Relaxed structures: Pm-3m BaZrO3(100) on Fm-3m CaO(100)

5 cells of BaZrO3(100) on 8 of CaO(100), with [02-1] along [001]; the film is strained by +2.2% and +2.2% in the plane and −0.8% along its normal. The learned potential PET-MAD placed the film on the substrate, for up to three pairs of terminations. DFT then relaxed up to 6 Å on each side of the interface, with the rest of the substrate held and the rest of the film rigid, and the same atoms of each slab alone.

The interface (25 Ba, 64 Ca, 139 O and 25 Zr atoms), relaxed in r2SCAN+rVV10:
253
Lattice="6.7783 6.7783 0 -6.7783 6.7783 0 0 0 51.2" pbc="T T F"
Ca -1.694 5.081 6.635
Ca 1.696 5.081 6.635
Ca -5.083 8.47 6.635
Ca -1.694 8.47 6.635
Ca 1.696 8.47 6.635
Ca 5.085 8.47 6.635
Ca -1.694 11.859 6.635
Ca 1.696 11.859 6.635
O -0.001 3.386 6.666
O -3.39 6.775 6.666
O -0.001 6.775 6.666
O 3.389 6.775 6.666
O -3.39 10.165 6.666
O -0.001 10.165 6.666
O 3.389 10.165 6.666
O -0.001 13.554 6.666
O -1.695 1.694 9.011
O 1.694 1.694 9.011
Ca -3.388 3.388 9.001
Ca 0.001 3.388 9.001
O -5.085 5.084 9.011
O -1.695 5.084 9.011
O 1.694 5.084 9.011
O 5.083 5.084 9.011
Ca -6.778 6.777 9.001
Ca -3.389 6.777 9.001
Ca 0.001 6.777 9.001
Ca 3.39 6.777 9.001
O -1.695 8.473 9.011
O 1.694 8.473 9.011
Ca -3.388 10.166 9.001
Ca 0.001 10.166 9.001
O 0 0 11.393
Ca -1.695 1.695 11.393
Ca 1.695 1.695 11.393
O -3.389 3.389 11.393
O 0 3.389 11.393
O 3.389 3.389 11.393
Ca -5.084 5.084 11.393
Ca -1.695 5.084 11.393
Ca 1.695 5.084 11.393
Ca 5.084 5.084 11.393
O -3.389 6.778 11.393
O 0 6.778 11.393
O 3.389 6.778 11.393
Ca -1.695 8.473 11.393
Ca 1.695 8.473 11.393
O 0 10.168 11.393
Ca 0 0 13.789
O -1.695 1.695 13.789
O 1.695 1.695 13.789
Ca -3.389 3.389 13.789
Ca 0 3.389 13.789
Ca 3.389 3.389 13.789
O -5.084 5.084 13.789
O -1.695 5.084 13.789
O 1.695 5.084 13.789
O 5.084 5.084 13.789
Ca -3.389 6.778 13.789
Ca 0 6.778 13.789
Ca 3.389 6.778 13.789
O -1.695 8.473 13.789
O 1.695 8.473 13.789
Ca 0 10.168 13.789
O 0 0 16.186
Ca -1.695 1.695 16.186
Ca 1.695 1.695 16.186
O -3.389 3.389 16.186
O 0 3.389 16.186
O 3.389 3.389 16.186
Ca -5.084 5.084 16.186
Ca -1.695 5.084 16.186
Ca 1.695 5.084 16.186
Ca 5.084 5.084 16.186
O -3.389 6.778 16.186
O 0 6.778 16.186
O 3.389 6.778 16.186
Ca -1.695 8.473 16.186
Ca 1.695 8.473 16.186
O 0 10.168 16.186
Ca 0 0 18.582
O -1.695 1.695 18.582
O 1.695 1.695 18.582
Ca -3.389 3.389 18.582
Ca 0 3.389 18.582
Ca 3.389 3.389 18.582
O -5.084 5.084 18.582
O -1.695 5.084 18.582
O 1.695 5.084 18.582
O 5.084 5.084 18.582
Ca -3.389 6.778 18.582
Ca 0 6.778 18.582
Ca 3.389 6.778 18.582
O -1.695 8.473 18.582
O 1.695 8.473 18.582
Ca 0 10.168 18.582
O -3.392 6.777 20.834
Ca 1.649 1.717 20.905
Ca -1.651 5.06 20.899
Ca -1.674 8.518 20.901
Ca 1.668 11.819 20.903
O 0.003 3.393 20.991
O 3.342 3.445 21.015
Ca 1.702 5.149 21.048
O 6.723 6.732 21.018
O 0.055 6.826 21.011
O 3.39 6.779 21.002
Ca 1.76 8.468 21.05
O 3.436 10.113 21.015
O 0.001 10.165 20.991
Ca 5.021 5.089 21.058
Ca 5.081 8.41 21.06
Ca -3.398 6.772 22.988
O -5.026 5.086 23.122
O -1.7 5.151 23.116
O -5.078 8.408 23.125
O -1.768 8.461 23.119
Ca 0.013 3.401 23.383
Ca 0.006 10.168 23.384
Ca -3.275 3.648 23.481
Ca -6.526 6.671 23.5
Ca -0.267 6.882 23.471
Ca -3.487 9.904 23.488
O -1.359 1.547 23.795
O 1.37 5.281 23.805
O 1.877 8.809 23.809
O -1.859 11.535 23.792
Ca 3.383 6.756 24.322
O 0.032 3.405 25.782
O 0.028 10.192 25.782
Zr -0.799 1.456 25.922
O -3.862 4.719 25.887
Zr 0.77 5.382 25.929
O -1.212 6.285 25.875
O -5.429 7.315 25.909
O -2.834 8.939 25.895
Zr 1.968 9.39 25.927
Zr -1.961 10.953 25.924
Zr -3.392 6.786 26.041
O 2.856 4.871 26.076
O 5.387 6.247 26.056
O 1.473 7.371 26.117
O 3.978 8.779 26.1
Ba 2.05 2.737 27.885
Ba -2.037 4.085 27.915
Ba -0.664 8.148 27.902
Ba 0.68 12.233 27.896
O -0.628 1.559 27.967
O 0.674 5.248 27.971
O -3.336 6.798 27.954
O 1.869 9.563 27.969
O -1.822 10.863 27.969
Ba 3.408 6.787 28.054
Zr -0.653 1.401 30.042
O -4.043 4.779 30.028
O 2.748 4.764 30.028
Zr 0.689 5.423 30.044
O -1.341 6.125 30.031
O 5.452 6.14 30.031
O -5.391 7.48 30.019
O 1.371 7.466 30.017
O -2.689 8.829 30.023
O 4.074 8.844 30.02
Zr 2.029 9.52 30.042
Zr -1.993 10.861 30.044
Zr -3.371 6.803 30.083
O 0.02 3.412 30.154
O 0.019 10.19 30.153
O -0.657 1.38 32.114
Ba 2.054 2.736 32.114
Ba -2.013 4.091 32.114
O 0.699 5.447 32.114
O -3.368 6.803 32.114
Ba 3.41 6.803 32.114
Ba -0.657 8.158 32.114
O 2.054 9.514 32.114
O -2.013 10.87 32.114
Ba 0.699 12.225 32.114
Zr -0.657 1.38 34.195
O 0.021 3.414 34.195
O -4.046 4.769 34.195
O 2.732 4.769 34.195
Zr 0.699 5.447 34.195
O -1.335 6.125 34.195
O 5.444 6.125 34.195
Zr -3.368 6.803 34.195
O -5.402 7.481 34.195
O 1.377 7.481 34.195
O -2.69 8.836 34.195
O 4.088 8.836 34.195
Zr 2.054 9.514 34.195
O 0.021 10.192 34.195
Zr -2.013 10.87 34.195
O -0.657 1.38 36.275
Ba 2.054 2.736 36.275
Ba -2.013 4.091 36.275
O 0.699 5.447 36.275
O -3.368 6.803 36.275
Ba 3.41 6.803 36.275
Ba -0.657 8.158 36.275
O 2.054 9.514 36.275
O -2.013 10.87 36.275
Ba 0.699 12.225 36.275
Zr -0.657 1.38 38.355
O 0.021 3.414 38.355
O -4.046 4.769 38.355
O 2.732 4.769 38.355
Zr 0.699 5.447 38.355
O -1.335 6.125 38.355
O 5.444 6.125 38.355
Zr -3.368 6.803 38.355
O -5.402 7.481 38.355
O 1.377 7.481 38.355
O -2.69 8.836 38.355
O 4.088 8.836 38.355
Zr 2.054 9.514 38.355
O 0.021 10.192 38.355
Zr -2.013 10.87 38.355
O -0.659 1.377 40.42
Ba 2.055 2.739 40.389
Ba -2.012 4.094 40.389
O 0.696 5.444 40.42
O -3.371 6.8 40.42
Ba 3.411 6.806 40.389
Ba -0.656 8.161 40.389
O 2.052 9.511 40.42
O -2.015 10.867 40.42
Ba 0.699 12.228 40.389
O 0.02 3.413 42.528
O -4.047 4.768 42.528
O 2.729 4.766 42.529
O -1.338 6.121 42.529
O 5.442 6.124 42.528
O -5.405 7.477 42.529
O 1.375 7.48 42.528
O -2.692 8.835 42.528
O 4.085 8.833 42.529
O 0.018 10.188 42.529
Zr -0.655 1.383 42.56
Zr 0.7 5.45 42.56
Zr -3.367 6.806 42.56
Zr 2.056 9.518 42.56
Zr -2.011 10.873 42.56
Ba 2.062 2.747 44.385
Ba -2.005 4.103 44.385
Ba 3.418 6.814 44.385
Ba -0.649 8.17 44.385
Ba 0.706 12.237 44.385
O -0.668 1.369 44.575
O 0.688 5.436 44.575
O -3.379 6.792 44.575
O 2.044 9.503 44.575
O -2.023 10.859 44.575

The strained slab of Pm-3m BaZrO3(100) alone (25 Ba, 75 O and 25 Zr atoms), relaxed in r2SCAN+rVV10:
125
Lattice="6.7783 6.7783 0 -6.7783 6.7783 0 0 0 32" pbc="T T F"
Zr -0.656 1.381 6.728
O 0.022 3.415 6.711
O -4.045 4.771 6.712
O 2.732 4.77 6.712
Zr 0.7 5.447 6.728
O -1.334 6.126 6.712
O 5.444 6.127 6.712
Zr -3.367 6.803 6.728
O -5.402 7.482 6.712
O 1.377 7.482 6.712
O -2.689 8.838 6.712
O 4.088 8.837 6.712
Zr 2.056 9.514 6.729
O 0.021 10.193 6.712
Zr -2.011 10.87 6.728
Ba 2.056 2.737 8.584
Ba -2.012 4.093 8.584
Ba 3.411 6.804 8.584
Ba -0.657 8.16 8.583
Ba 0.7 12.227 8.584
O -0.658 1.383 8.679
O 0.698 5.45 8.679
O -3.369 6.806 8.679
O 2.054 9.518 8.679
O -2.014 10.873 8.679
Zr -0.655 1.382 10.785
O 0.021 3.415 10.779
O -4.046 4.771 10.779
O 2.731 4.77 10.779
Zr 0.701 5.449 10.785
O -1.336 6.126 10.779
O 5.444 6.126 10.779
Zr -3.366 6.804 10.785
O -5.403 7.482 10.778
O 1.376 7.482 10.779
O -2.69 8.838 10.779
O 4.087 8.837 10.779
Zr 2.057 9.516 10.785
O 0.02 10.193 10.779
Zr -2.01 10.872 10.785
O -0.657 1.383 12.835
Ba 2.055 2.738 12.835
Ba -2.012 4.094 12.835
O 0.699 5.45 12.835
O -3.368 6.805 12.835
Ba 3.41 6.805 12.835
Ba -0.657 8.161 12.835
O 2.055 9.517 12.835
O -2.012 10.872 12.835
Ba 0.699 12.228 12.835
Zr -0.657 1.383 14.915
O 0.021 3.416 14.915
O -4.046 4.772 14.915
O 2.733 4.772 14.915
Zr 0.699 5.45 14.915
O -1.334 6.128 14.915
O 5.444 6.128 14.915
Zr -3.368 6.805 14.915
O -5.402 7.483 14.915
O 1.377 7.483 14.915
O -2.69 8.839 14.915
O 4.088 8.839 14.915
Zr 2.055 9.517 14.915
O 0.021 10.194 14.915
Zr -2.012 10.872 14.915
O -0.657 1.383 16.995
Ba 2.055 2.738 16.995
Ba -2.012 4.094 16.995
O 0.699 5.45 16.995
O -3.368 6.805 16.995
Ba 3.41 6.805 16.995
Ba -0.657 8.161 16.995
O 2.055 9.517 16.995
O -2.012 10.872 16.995
Ba 0.699 12.228 16.995
Zr -0.657 1.383 19.076
O 0.021 3.416 19.076
O -4.046 4.772 19.076
O 2.733 4.772 19.076
Zr 0.699 5.45 19.076
O -1.334 6.128 19.076
O 5.444 6.128 19.076
Zr -3.368 6.805 19.076
O -5.402 7.483 19.076
O 1.377 7.483 19.076
O -2.69 8.839 19.076
O 4.088 8.839 19.076
Zr 2.055 9.517 19.076
O 0.021 10.194 19.076
Zr -2.012 10.872 19.076
O -0.659 1.38 21.14
Ba 2.055 2.741 21.11
Ba -2.011 4.097 21.11
O 0.697 5.447 21.14
O -3.37 6.803 21.14
Ba 3.411 6.808 21.11
Ba -0.656 8.164 21.11
O 2.052 9.514 21.14
O -2.015 10.87 21.14
Ba 0.7 12.231 21.11
O 0.02 3.415 23.248
O -4.047 4.771 23.248
O 2.73 4.768 23.249
O -1.338 6.124 23.249
O 5.443 6.127 23.248
O -5.405 7.48 23.249
O 1.376 7.482 23.248
O -2.691 8.838 23.248
O 4.085 8.835 23.249
O 0.018 10.191 23.249
Zr -0.655 1.386 23.28
Zr 0.701 5.453 23.28
Zr -3.366 6.809 23.28
Zr 2.056 9.52 23.28
Zr -2.011 10.876 23.28
Ba 2.062 2.749 25.105
Ba -2.005 4.105 25.105
Ba 3.418 6.816 25.105
Ba -0.649 8.172 25.105
Ba 0.707 12.239 25.105
O -0.667 1.372 25.294
O 0.688 5.439 25.294
O -3.379 6.795 25.294
O 2.044 9.506 25.294
O -2.023 10.862 25.294

The interface (25 Ba, 64 Ca, 139 O and 25 Zr atoms), relaxed in r2SCAN+rVV10:
253
Lattice="6.7783 6.7783 0 -6.7783 6.7783 0 0 0 51.2" pbc="T T F"
O -0.001 3.386 6.685
Ca -1.694 5.081 6.654
Ca 1.696 5.081 6.654
O -3.39 6.775 6.685
O -0.001 6.775 6.685
O 3.389 6.775 6.685
Ca -5.083 8.47 6.654
Ca -1.694 8.47 6.654
Ca 1.696 8.47 6.654
Ca 5.085 8.47 6.654
O -3.39 10.165 6.685
O -0.001 10.165 6.685
O 3.389 10.165 6.685
Ca -1.694 11.859 6.654
Ca 1.696 11.859 6.654
O -0.001 13.554 6.685
O -1.695 1.694 9.03
O 1.694 1.694 9.03
Ca -3.388 3.388 9.02
Ca 0.001 3.388 9.02
O -5.085 5.084 9.03
O -1.695 5.084 9.03
O 1.694 5.084 9.03
O 5.083 5.084 9.03
Ca -6.778 6.777 9.02
Ca -3.389 6.777 9.02
Ca 0.001 6.777 9.02
Ca 3.39 6.777 9.02
O -1.695 8.473 9.03
O 1.694 8.473 9.03
Ca -3.388 10.166 9.02
Ca 0.001 10.166 9.02
O 0 0 11.412
Ca -1.695 1.695 11.412
Ca 1.695 1.695 11.412
O -3.389 3.389 11.412
O 0 3.389 11.412
O 3.389 3.389 11.412
Ca -5.084 5.084 11.412
Ca -1.695 5.084 11.412
Ca 1.695 5.084 11.412
Ca 5.084 5.084 11.412
O -3.389 6.778 11.412
O 0 6.778 11.412
O 3.389 6.778 11.412
Ca -1.695 8.473 11.412
Ca 1.695 8.473 11.412
O 0 10.168 11.412
Ca 0 0 13.808
O -1.695 1.695 13.808
O 1.695 1.695 13.808
Ca -3.389 3.389 13.808
Ca 0 3.389 13.808
Ca 3.389 3.389 13.808
O -5.084 5.084 13.808
O -1.695 5.084 13.808
O 1.695 5.084 13.808
O 5.084 5.084 13.808
Ca -3.389 6.778 13.808
Ca 0 6.778 13.808
Ca 3.389 6.778 13.808
O -1.695 8.473 13.808
O 1.695 8.473 13.808
Ca 0 10.168 13.808
O 0 0 16.204
Ca -1.695 1.695 16.204
Ca 1.695 1.695 16.204
O -3.389 3.389 16.204
O 0 3.389 16.204
O 3.389 3.389 16.204
Ca -5.084 5.084 16.204
Ca -1.695 5.084 16.204
Ca 1.695 5.084 16.204
Ca 5.084 5.084 16.204
O -3.389 6.778 16.204
O 0 6.778 16.204
O 3.389 6.778 16.204
Ca -1.695 8.473 16.204
Ca 1.695 8.473 16.204
O 0 10.168 16.204
Ca 0 0 18.601
O -1.695 1.695 18.601
O 1.695 1.695 18.601
Ca -3.389 3.389 18.601
Ca 0 3.389 18.601
Ca 3.389 3.389 18.601
O -5.084 5.084 18.601
O -1.695 5.084 18.601
O 1.695 5.084 18.601
O 5.084 5.084 18.601
Ca -3.389 6.778 18.601
Ca 0 6.778 18.601
Ca 3.389 6.778 18.601
O -1.695 8.473 18.601
O 1.695 8.473 18.601
Ca 0 10.168 18.601
O 0.018 3.416 20.912
Ca -1.718 5.107 20.894
Ca 5.121 8.424 20.941
O 3.376 10.13 20.941
Ca 1.72 1.725 20.989
O 3.391 3.433 21.035
Ca 1.737 5.137 20.997
O -6.733 6.758 21.033
O -3.42 6.789 20.997
O -0.041 6.793 21.005
O 3.423 6.793 21.034
Ca 1.659 8.445 21.021
Ca -1.72 8.523 21.043
O -0.016 10.148 21.049
Ca 1.656 11.821 21.003
Ca -1.675 11.854 21.088
Ca -0.029 3.473 23.116
O -1.787 5.028 23.145
O -1.552 1.752 23.241
Ca 3.462 10.091 23.176
Ca -3.429 6.727 23.277
O 1.668 1.807 23.359
O 1.615 5.187 23.351
Ca -0.155 6.688 23.37
O 1.703 8.415 23.403
O 1.781 11.745 23.414
O 5.14 5.151 23.529
Ca -6.633 6.817 23.464
Ca 3.501 6.915 23.467
O -1.803 8.428 23.474
Ca 3.263 3.545 23.584
Ca 0.009 10.043 23.593
O 2.98 3.938 25.984
O -1.055 5.923 25.959
O -5.642 6.78 25.977
O 3.985 7.779 25.969
O 0.016 9.723 25.995
Ba 0.23 2.584 26.148
Ba 2.497 11.038 26.125
Ba 5.407 5.425 26.231
Ba 1.467 6.863 26.186
Ba -2.449 8.265 26.178
O -1.973 3.453 27.747
Zr -1.272 5.465 27.9
O -3.336 6.146 27.918
Zr 4.127 8.21 27.94
Zr 2.782 4.11 28.021
O 0.743 4.73 27.963
Zr -5.361 6.835 28.018
O -4.697 8.838 28.027
O 2.106 8.911 27.994
O -0.624 0.795 28.089
O 3.403 6.12 28.144
O -0.565 7.55 28.147
Zr 0.072 9.549 28.068
O 0.768 11.585 28.125
O -1.955 10.206 28.168
Ba 0.067 2.773 30.141
Ba -3.996 4.118 30.145
O 2.729 4.059 30.121
O -1.305 5.44 30.067
Ba 5.48 5.497 30.144
O -5.343 6.841 30.113
Ba 1.424 6.832 30.137
Ba -2.645 8.175 30.14
O 4.109 8.245 30.088
O 0.131 9.573 30.138
O -0.613 0.733 32.173
O -1.969 3.444 32.173
Zr 2.776 4.122 32.173
O 0.742 4.8 32.173
Zr -1.291 5.478 32.173
O -3.325 6.156 32.173
O 3.454 6.156 32.173
Zr -5.358 6.833 32.173
O -0.613 7.511 32.173
Zr 4.131 8.189 32.173
O -4.68 8.867 32.173
O 2.098 8.867 32.173
Zr 0.065 9.545 32.173
O -1.969 10.223 32.173
O 0.742 11.578 32.173
Ba 0.065 2.766 34.254
Ba -4.003 4.122 34.254
O 2.776 4.122 34.254
O -1.291 5.478 34.254
O -5.358 6.833 34.254
Ba 1.42 6.833 34.254
Ba -2.647 8.189 34.254
O 4.131 8.189 34.254
O 0.065 9.545 34.254
Ba -1.291 12.256 34.254
O -0.613 0.733 36.334
O -1.969 3.444 36.334
Zr 2.776 4.122 36.334
O 0.742 4.8 36.334
Zr -1.291 5.478 36.334
O -3.325 6.156 36.334
O 3.454 6.156 36.334
Zr -5.358 6.833 36.334
O -0.613 7.511 36.334
Zr 4.131 8.189 36.334
O -4.68 8.867 36.334
O 2.098 8.867 36.334
Zr 0.065 9.545 36.334
O -1.969 10.223 36.334
O 0.742 11.578 36.334
Ba 0.065 2.766 38.415
Ba -4.003 4.122 38.415
O 2.776 4.122 38.415
O -1.291 5.478 38.415
O -5.358 6.833 38.415
Ba 1.42 6.833 38.415
Ba -2.647 8.189 38.415
O 4.131 8.189 38.415
O 0.065 9.545 38.415
Ba -1.291 12.256 38.415
O -0.61 0.728 40.474
O -1.966 3.445 40.472
Zr 2.769 4.12 40.463
O 0.745 4.795 40.474
Zr -1.298 5.475 40.463
O -3.321 6.151 40.474
O 3.457 6.156 40.472
Zr -5.365 6.831 40.463
O -0.61 7.512 40.472
Zr 4.125 8.187 40.463
O -4.677 8.868 40.472
O 2.101 8.862 40.474
Zr 0.058 9.542 40.463
O -1.966 10.218 40.474
O 0.746 11.579 40.472
O 2.781 4.121 42.57
O -1.286 5.476 42.57
O -5.353 6.832 42.57
O 4.137 8.188 42.57
O 0.07 9.543 42.57
Ba 0.059 2.768 42.669
Ba -4.008 4.123 42.669
Ba 1.414 6.835 42.669
Ba -2.653 8.19 42.669
Ba -1.297 12.257 42.669
O -0.608 0.727 44.541
O -1.965 3.441 44.541
Zr 2.769 4.125 44.523
O 0.748 4.794 44.541
Zr -1.298 5.481 44.523
O -3.319 6.15 44.541
O 3.458 6.152 44.541
Zr -5.365 6.837 44.523
O -0.609 7.508 44.541
Zr 4.125 8.193 44.523
O -4.676 8.864 44.541
O 2.103 8.861 44.541
Zr 0.058 9.548 44.523
O -1.964 10.217 44.541
O 0.746 11.575 44.541

The strained slab of Pm-3m BaZrO3(100) alone (25 Ba, 75 O and 25 Zr atoms), relaxed in r2SCAN+rVV10:
125
Lattice="6.7783 6.7783 0 -6.7783 6.7783 0 0 0 32" pbc="T T F"
O 2.897 4.076 6.719
O -1.182 5.457 6.716
O -5.39 6.724 6.719
O 4.3 8.158 6.719
O 0.038 9.478 6.721
Ba -0.046 2.814 6.894
Ba -4.094 4.221 6.904
Ba 5.433 5.566 6.891
Ba 1.295 6.882 6.9
Ba -2.664 8.319 6.897
O 2.086 2.099 8.736
Zr 2.749 4.159 8.723
Zr -1.324 5.51 8.729
O -3.327 6.172 8.733
Zr -5.385 6.875 8.728
Zr 4.099 8.219 8.724
O 2.097 8.883 8.714
Zr 0.038 9.582 8.739
O -0.611 0.748 8.812
O -1.99 3.466 8.756
O 0.745 4.811 8.762
O 3.434 6.178 8.753
O -0.621 7.519 8.784
O -1.97 10.23 8.806
O 0.739 11.578 8.781
Ba 0.046 2.789 10.894
Ba -4.018 4.144 10.902
O 2.786 4.118 10.856
O -1.279 5.47 10.855
Ba 5.473 5.505 10.893
O -5.328 6.823 10.857
Ba 1.401 6.851 10.899
Ba -2.661 8.216 10.897
O 4.133 8.199 10.854
O 0.097 9.526 10.86
O -0.612 0.742 12.923
O -1.968 3.453 12.923
Zr 2.777 4.131 12.923
O 0.743 4.809 12.923
Zr -1.29 5.487 12.923
O -3.324 6.165 12.923
O 3.455 6.165 12.923
Zr -5.357 6.843 12.923
O -0.612 7.521 12.923
Zr 4.133 8.198 12.923
O -4.679 8.876 12.923
O 2.099 8.876 12.923
Zr 0.066 9.554 12.923
O -1.968 10.232 12.923
O 0.743 11.588 12.923
Ba 0.066 2.776 15.004
Ba -4.001 4.131 15.004
O 2.777 4.131 15.004
O -1.29 5.487 15.004
O -5.357 6.843 15.004
Ba 1.421 6.843 15.004
Ba -2.646 8.198 15.004
O 4.133 8.198 15.004
O 0.066 9.554 15.004
Ba -1.29 12.265 15.004
O -0.612 0.742 17.084
O -1.968 3.453 17.084
Zr 2.777 4.131 17.084
O 0.743 4.809 17.084
Zr -1.29 5.487 17.084
O -3.324 6.165 17.084
O 3.455 6.165 17.084
Zr -5.357 6.843 17.084
O -0.612 7.521 17.084
Zr 4.133 8.198 17.084
O -4.679 8.876 17.084
O 2.099 8.876 17.084
Zr 0.066 9.554 17.084
O -1.968 10.232 17.084
O 0.743 11.588 17.084
Ba 0.066 2.776 19.164
Ba -4.001 4.131 19.164
O 2.777 4.131 19.164
O -1.29 5.487 19.164
O -5.357 6.843 19.164
Ba 1.421 6.843 19.164
Ba -2.646 8.198 19.164
O 4.133 8.198 19.164
O 0.066 9.554 19.164
Ba -1.29 12.265 19.164
O -0.609 0.737 21.224
O -1.965 3.454 21.222
Zr 2.77 4.129 21.213
O 0.747 4.804 21.224
Zr -1.297 5.484 21.213
O -3.32 6.16 21.224
O 3.458 6.165 21.222
Zr -5.364 6.84 21.213
O -0.609 7.521 21.222
Zr 4.126 8.196 21.213
O -4.676 8.877 21.222
O 2.102 8.871 21.224
Zr 0.059 9.551 21.213
O -1.965 10.227 21.224
O 0.747 11.588 21.222
O 2.783 4.13 23.32
O -1.284 5.486 23.32
O -5.351 6.841 23.32
O 4.138 8.197 23.32
O 0.071 9.553 23.32
Ba 0.06 2.777 23.419
Ba -4.007 4.133 23.419
Ba 5.482 5.488 23.419
Ba 1.415 6.844 23.419
Ba -2.652 8.2 23.419
O -0.607 0.737 25.291
O -1.964 3.45 25.291
Zr 2.77 4.135 25.273
O 0.749 4.804 25.291
Zr -1.297 5.49 25.273
O -3.318 6.159 25.291
O 3.459 6.162 25.291
Zr -5.364 6.846 25.273
O -0.608 7.517 25.291
Zr 4.126 8.202 25.273
O -4.675 8.873 25.291
O 2.104 8.871 25.291
Zr 0.059 9.557 25.273
O -1.963 10.226 25.291
O 0.747 11.584 25.291
